Relaxed structures: P21 HfZrO4(001) [ferroelectric hafnia (100)] on Fd-3m ZnAl2S4(100)

2 cells of HfZrO4(001) on 1 of ZnAl2S4(100), with [110] along [011]; the film is strained by −1.0% and −1.4% in the plane and +1.1% along its normal. The learned potential PET-MAD placed the film on the substrate, for up to three pairs of terminations. DFT then relaxed up to 6 Å on each side of the interface, with the rest of the substrate held and the rest of the film rigid, and the same atoms of each slab alone.

The interface (16 Al, 16 Hf, 64 O, 32 S, 8 Zn and 16 Zr atoms), relaxed in r2SCAN+rVV10:
152
Lattice="7.0583 0 0 0 7.0583 0 0 0 56" pbc="T T F"
S 6.508 1.681 6.569
S 4.134 5.443 7.009
Al 5.408 0.062 7.446
Zn 6.99 2.797 8.424
S 1.976 0.064 9.263
Al 3.59 5.366 9.268
S 1.865 3.522 9.512
S 5.212 0.098 9.697
S 5.11 3.474 9.657
Al 3.441 1.74 9.859
Zn 0.277 0.055 10.8
S 3.499 5.2 11.874
Al 1.733 3.616 12.031
Al 5.269 3.596 12.036
S 0.013 1.943 12.137
S 3.484 1.966 12.114
S 7.054 5.215 12.12
Zn 3.529 0 13.292
S 1.635 3.529 14.448
S 5.423 3.529 14.448
Al 0 1.765 14.539
Al 0 5.294 14.539
S 1.635 0 14.631
S 5.423 0 14.631
Zn 3.529 3.529 15.787
S 0 1.635 16.943
S 0 5.423 16.943
Al 1.765 0 17.035
Al 5.294 0 17.035
S 3.529 1.635 17.127
S 3.529 5.423 17.127
Zn 0 3.529 18.283
S 1.894 0 19.439
S 5.164 0 19.439
Al 3.529 1.765 19.53
Al 3.529 5.294 19.53
S 1.894 3.529 19.622
S 5.164 3.529 19.622
Zn 0 0 20.778
S 3.541 1.91 21.956
S 7.01 1.937 22.004
Al 1.751 3.575 21.998
S 3.531 5.206 21.973
Al 5.256 3.578 22.055
S 7.016 5.196 22.182
Zn 3.684 0.034 23.379
Al 7.052 1.653 24.274
S 1.586 3.51 24.316
S 1.696 0.098 24.628
S 5.45 3.475 24.64
Al 0.108 5.403 24.673
S 5.507 0.023 24.871
Zn 3.428 3.035 25.626
S 0.861 5.116 26.974
S 2.109 2.189 27.299
Al 1.703 0.033 27.547
O 0.28 0.184 28.695
O 3.872 3.864 28.711
O 3.086 6.97 28.753
O 6.581 3.378 28.941
Hf 6.98 5.238 29.374
Hf 3.445 2.086 29.487
Hf 7.005 1.761 29.907
Hf 3.484 5.362 29.89
O 5.063 1.267 30.313
O 1.545 4.853 30.383
O 5.399 5.369 30.714
O 1.878 1.818 30.76
O 0.046 0.099 31.321
O 3.583 3.566 31.251
O 6.858 3.022 31.688
O 3.319 6.549 31.673
Zr 5.284 0.071 32.21
Zr 1.756 3.599 32.231
Zr 1.645 0.18 32.556
Zr 5.185 3.709 32.551
O 4.59 1.752 33.083
O 1.062 5.273 33.096
O 1.584 2.028 33.595
O 5.117 5.552 33.579
O 6.865 0.26 33.885
O 3.338 3.795 33.861
O 6.372 3.506 34.355
O 2.843 7.035 34.355
Hf 3.417 1.953 34.881
Hf 6.946 5.482 34.881
Hf 0.018 1.826 35.222
Hf 3.547 5.355 35.222
O 5.102 1.252 35.749
O 1.573 4.781 35.749
O 1.866 1.754 36.273
O 5.395 5.283 36.273
O 3.634 3.519 36.458
O 0.105 7.048 36.458
O 6.876 2.995 36.998
O 3.347 6.524 36.998
Zr 5.324 0.071 37.536
Zr 1.795 3.6 37.536
Zr 1.67 0.192 37.872
Zr 5.199 3.721 37.872
O 4.589 1.741 38.411
O 1.06 5.27 38.411
O 1.585 2.031 38.949
O 5.114 5.561 38.949
O 6.878 0.267 39.136
O 3.349 3.796 39.136
O 6.373 3.506 39.66
O 2.844 7.035 39.66
Hf 3.418 1.952 40.187
Hf 6.947 5.481 40.187
Hf 0.019 1.825 40.528
Hf 3.548 5.354 40.528
O 5.103 1.252 41.054
O 1.574 4.781 41.054
O 1.867 1.753 41.578
O 5.396 5.282 41.578
O 3.635 3.518 41.763
O 0.106 7.048 41.763
O 6.877 2.994 42.303
O 3.348 6.523 42.303
Zr 5.325 0.07 42.842
Zr 1.795 3.599 42.842
Zr 1.671 0.191 43.177
Zr 5.2 3.72 43.177
O 4.589 1.74 43.716
O 1.06 5.269 43.716
O 1.585 2.019 44.204
O 5.114 5.549 44.204
O 6.883 0.252 44.517
O 3.354 3.782 44.517
O 6.437 3.517 44.937
O 2.908 7.046 44.937
Hf 3.414 1.926 45.515
Hf 6.943 5.455 45.515
Hf 7.057 1.837 45.835
Hf 3.528 5.367 45.835
O 5.118 1.425 46.448
O 1.589 4.954 46.448
O 1.815 1.779 46.781
O 5.344 5.308 46.781
O 0.028 0.046 47.288
O 3.557 3.575 47.288
O 6.926 3.209 47.571
O 3.397 6.739 47.571
Zr 5.245 0.045 48.275
Zr 1.716 3.574 48.275
Zr 1.692 0.143 48.441
Zr 5.221 3.672 48.441
O 5.118 1.793 49.234
O 1.589 5.322 49.234
O 1.763 1.872 49.407
O 5.292 5.401 49.407

The strained slab of P21 HfZrO4(001) [ferroelectric hafnia (100)] alone (16 Hf, 64 O and 16 Zr atoms), relaxed in r2SCAN+rVV10:
96
Lattice="7.0583 0 0 0 7.0583 0 0 0 34.56" pbc="T T F"
O 7.02 0.116 6.913
O 3.49 3.641 6.913
O 3.328 0.014 7.112
O 6.856 3.546 7.113
Hf 3.43 1.9 7.844
Hf 6.959 5.432 7.845
Hf 6.974 1.791 8.046
Hf 3.445 5.317 8.046
O 5.115 1.471 8.732
O 1.586 5 8.732
O 1.782 1.784 8.983
O 5.311 5.313 8.983
O 0.007 0.018 9.516
O 3.536 3.548 9.516
O 6.858 3.1 9.878
O 3.329 6.63 9.877
Zr 5.261 0.06 10.482
Zr 1.732 3.589 10.482
Zr 1.626 0.139 10.783
Zr 5.155 3.668 10.784
O 4.589 1.734 11.369
O 1.06 5.263 11.369
O 1.561 1.988 11.816
O 5.09 5.517 11.816
O 6.835 0.237 12.117
O 3.306 3.766 12.117
O 6.345 3.48 12.6
O 2.816 7.009 12.6
Hf 3.39 1.926 13.126
Hf 6.919 5.455 13.126
Hf 7.049 1.799 13.468
Hf 3.52 5.328 13.468
O 5.075 1.226 13.994
O 1.546 4.755 13.994
O 1.839 1.727 14.518
O 5.368 5.256 14.518
O 3.607 3.493 14.703
O 0.078 7.022 14.703
O 6.849 2.968 15.243
O 3.32 6.497 15.243
Zr 5.297 0.044 15.781
Zr 1.768 3.573 15.781
Zr 1.643 0.165 16.117
Zr 5.172 3.694 16.117
O 4.561 1.714 16.656
O 1.032 5.244 16.656
O 1.558 2.005 17.194
O 5.087 5.534 17.194
O 6.851 0.24 17.381
O 3.322 3.769 17.381
O 6.346 3.479 17.905
O 2.817 7.008 17.905
Hf 3.39 1.925 18.432
Hf 6.92 5.454 18.432
Hf 7.05 1.798 18.773
Hf 3.521 5.327 18.773
O 5.076 1.225 19.299
O 1.546 4.754 19.299
O 1.84 1.726 19.823
O 5.369 5.255 19.823
O 3.608 3.492 20.008
O 0.079 7.021 20.008
O 6.849 2.967 20.548
O 3.32 6.497 20.548
Zr 5.298 0.043 21.087
Zr 1.768 3.573 21.087
Zr 1.644 0.164 21.422
Zr 5.173 3.693 21.422
O 4.562 1.714 21.961
O 1.033 5.243 21.961
O 1.558 1.993 22.449
O 5.087 5.522 22.449
O 6.856 0.226 22.762
O 3.327 3.755 22.762
O 6.41 3.491 23.183
O 2.881 7.02 23.183
Hf 3.387 1.899 23.76
Hf 6.916 5.428 23.76
Hf 7.03 1.811 24.08
Hf 3.501 5.34 24.08
O 5.091 1.398 24.693
O 1.562 4.927 24.693
O 1.788 1.752 25.026
O 5.317 5.281 25.026
O 0.001 0.019 25.533
O 3.53 3.549 25.533
O 6.899 3.183 25.817
O 3.37 6.712 25.817
Zr 5.218 0.019 26.52
Zr 1.688 3.548 26.52
Zr 1.665 0.116 26.687
Zr 5.194 3.646 26.687
O 5.091 1.767 27.479
O 1.562 5.296 27.479
O 1.736 1.846 27.653
O 5.265 5.375 27.653

The interface (16 Al, 16 Hf, 64 O, 32 S, 8 Zn and 16 Zr atoms), relaxed in r2SCAN+rVV10:
152
Lattice="7.0583 0 0 0 7.0583 0 0 0 56" pbc="T T F"
S 6.508 1.681 6.62
S 4.134 5.443 7.061
Al 5.408 0.062 7.498
Zn 6.99 2.797 8.476
S 1.976 0.064 9.315
Al 3.59 5.366 9.32
S 1.865 3.522 9.564
S 5.212 0.098 9.749
S 5.11 3.474 9.709
Al 3.441 1.74 9.911
Zn 0.277 0.055 10.852
S 3.499 5.2 11.926
Al 1.733 3.616 12.083
Al 5.269 3.596 12.088
S 0.013 1.943 12.189
S 3.484 1.966 12.166
S 7.054 5.215 12.172
Zn 3.529 0 13.344
S 1.635 3.529 14.5
S 5.423 3.529 14.5
Al 0 1.765 14.591
Al 0 5.294 14.591
S 1.635 0 14.683
S 5.423 0 14.683
Zn 3.529 3.529 15.839
S 0 1.635 16.995
S 0 5.423 16.995
Al 1.765 0 17.087
Al 5.294 0 17.087
S 3.529 1.635 17.179
S 3.529 5.423 17.179
Zn 0 3.529 18.335
S 1.894 0 19.491
S 5.164 0 19.491
Al 3.529 1.765 19.582
Al 3.529 5.294 19.582
S 1.894 3.529 19.674
S 5.164 3.529 19.674
Zn 0 0 20.83
S 3.544 1.909 22.007
Al 1.752 3.574 22.044
S 3.532 5.211 22.026
S 7.009 1.934 22.066
Al 5.254 3.582 22.112
S 7.018 5.198 22.236
Zn 3.7 0.04 23.439
Al 7.055 1.662 24.338
S 1.592 3.504 24.352
S 1.709 0.098 24.704
S 5.442 3.482 24.702
Al 0.107 5.384 24.735
S 5.519 0.025 24.932
Zn 3.411 3.11 25.729
S 0.908 5.063 26.979
S 2.053 2.201 27.34
Al 1.741 0.013 27.452
O 0.31 0.176 28.6
O 3.928 3.831 28.631
O 3.129 6.936 28.657
O 6.567 3.425 28.947
Zr -0.001 5.29 29.418
Zr 3.535 2.055 29.461
Zr 0.046 1.785 29.817
Zr 3.561 5.341 29.82
O 5.163 1.193 30.254
O 1.648 4.775 30.35
O 5.444 5.316 30.743
O 1.953 1.777 30.753
O 0.143 0.006 31.216
O 3.673 3.512 31.197
O 6.945 3.019 31.644
O 3.395 6.574 31.606
Hf 5.372 0.035 32.131
Hf 1.844 3.558 32.172
Hf 1.717 0.154 32.49
Hf 5.262 3.683 32.492
O 4.71 1.72 33.011
O 1.185 5.244 33.029
O 1.665 2.001 33.515
O 5.194 5.534 33.495
O 6.95 0.231 33.788
O 3.424 3.762 33.776
O 6.428 3.481 34.278
O 2.899 7.01 34.278
Zr 3.504 1.929 34.817
Zr 7.033 5.458 34.817
Zr 0.096 1.804 35.152
Zr 3.625 5.333 35.152
O 5.174 1.194 35.692
O 1.645 4.723 35.692
O 1.936 1.719 36.23
O 5.465 5.248 36.23
O 3.7 3.483 36.417
O 0.171 7.012 36.417
O 6.939 2.978 36.941
O 3.41 6.508 36.941
Hf 5.385 0.023 37.467
Hf 1.856 3.552 37.467
Hf 1.729 0.153 37.809
Hf 5.258 3.682 37.809
O 4.685 1.708 38.335
O 1.156 5.237 38.335
O 1.657 2.001 38.859
O 5.186 5.53 38.859
O 6.952 0.24 39.044
O 3.423 3.769 39.044
O 6.428 3.482 39.584
O 2.898 7.011 39.584
Zr 3.503 1.93 40.122
Zr 7.033 5.459 40.122
Zr 0.095 1.805 40.458
Zr 3.624 5.334 40.458
O 5.174 1.195 40.997
O 1.645 4.724 40.997
O 1.935 1.72 41.535
O 5.464 5.249 41.535
O 3.7 3.484 41.722
O 0.17 7.013 41.722
O 6.938 2.979 42.246
O 3.409 6.508 42.246
Hf 5.385 0.024 42.773
Hf 1.855 3.553 42.773
Hf 1.728 0.154 43.114
Hf 5.257 3.683 43.114
O 4.684 1.709 43.64
O 1.155 5.238 43.64
O 1.646 1.991 44.123
O 5.176 5.52 44.123
O 6.955 0.218 44.423
O 3.425 3.747 44.423
O 6.465 3.492 44.869
O 2.936 7.021 44.869
Zr 3.496 1.899 45.458
Zr 7.025 5.428 45.458
Zr 0.073 1.816 45.757
Zr 3.603 5.346 45.757
O 5.2 1.343 46.372
O 1.671 4.872 46.372
O 1.877 1.776 46.726
O 5.407 5.305 46.726
O 0.115 0.01 47.255
O 3.644 3.539 47.255
O 6.984 3.222 47.513
O 3.455 6.751 47.513
Hf 5.312 0.018 48.196
Hf 1.783 3.547 48.196
Hf 1.765 0.123 48.397
Hf 5.294 3.652 48.397
O 5.2 1.774 49.145
O 1.671 5.303 49.145
O 1.831 1.868 49.331
O 5.36 5.397 49.331

The strained slab of P21 HfZrO4(001) [ferroelectric hafnia (100)] alone (16 Hf, 64 O and 16 Zr atoms), relaxed in r2SCAN+rVV10:
96
Lattice="7.0583 0 0 0 7.0583 0 0 0 34.56" pbc="T T F"
O 6.965 6.38 6.922
O 0.006 2.863 6.961
O 3.844 3.722 6.965
O 3.131 0.135 7.111
Zr 0.116 1.067 7.861
Zr 3.553 1.978 7.913
Zr 6.909 4.614 7.893
Zr 3.484 5.438 8.02
O 5.27 1.227 8.61
O 1.685 4.777 8.629
O 1.818 1.698 9.037
O 5.305 5.245 9.053
O 3.624 3.397 9.557
O 0.117 6.958 9.596
O 6.897 3.318 9.768
O 3.382 6.611 9.87
Hf 1.788 3.541 10.443
Hf 5.344 0.002 10.454
Hf 1.71 0.133 10.819
Hf 5.213 3.675 10.811
O 4.747 1.696 11.339
O 1.228 5.229 11.37
O 1.628 1.992 11.798
O 5.171 5.516 11.814
O 6.944 0.205 12.116
O 3.417 3.733 12.111
O 6.421 3.465 12.591
O 2.892 6.994 12.591
Zr 3.497 1.913 13.13
Zr 7.026 5.442 13.13
Zr 0.088 1.788 13.465
Zr 3.618 5.317 13.465
O 5.167 1.178 14.005
O 1.638 4.707 14.005
O 1.928 1.703 14.543
O 5.457 5.232 14.543
O 3.693 3.467 14.73
O 0.164 6.996 14.73
O 6.931 2.962 15.254
O 3.402 6.492 15.254
Hf 5.378 0.007 15.78
Hf 1.849 3.536 15.78
Hf 1.722 0.137 16.122
Hf 5.251 3.666 16.122
O 4.677 1.692 16.648
O 1.148 5.221 16.648
O 1.65 1.985 17.172
O 5.179 5.514 17.172
O 6.944 0.224 17.357
O 3.415 3.753 17.357
O 6.42 3.466 17.897
O 2.891 6.995 17.897
Zr 3.496 1.914 18.435
Zr 7.025 5.443 18.435
Zr 0.088 1.789 18.771
Zr 3.617 5.318 18.771
O 5.166 1.179 19.31
O 1.637 4.708 19.31
O 1.927 1.704 19.848
O 5.457 5.233 19.848
O 3.692 3.468 20.035
O 0.163 6.997 20.035
O 6.931 2.963 20.559
O 3.401 6.492 20.559
Hf 5.377 0.007 21.085
Hf 1.848 3.537 21.085
Hf 1.721 0.138 21.427
Hf 5.25 3.667 21.427
O 4.677 1.693 21.953
O 1.147 5.222 21.953
O 1.639 1.975 22.436
O 5.168 5.505 22.436
O 6.947 0.202 22.736
O 3.418 3.731 22.736
O 6.458 3.476 23.182
O 2.929 7.005 23.182
Zr 3.488 1.883 23.771
Zr 7.017 5.412 23.771
Zr 0.066 1.8 24.07
Zr 3.595 5.33 24.07
O 5.192 1.327 24.685
O 1.663 4.856 24.685
O 1.87 1.76 25.038
O 5.399 5.289 25.038
O 3.637 3.523 25.568
O 0.108 7.052 25.568
O 6.977 3.206 25.826
O 3.448 6.735 25.826
Hf 5.305 0.002 26.509
Hf 1.776 3.531 26.509
Hf 1.757 0.107 26.71
Hf 5.286 3.636 26.71
O 5.193 1.758 27.458
O 1.664 5.287 27.458
O 1.823 1.852 27.644
O 5.353 5.381 27.644
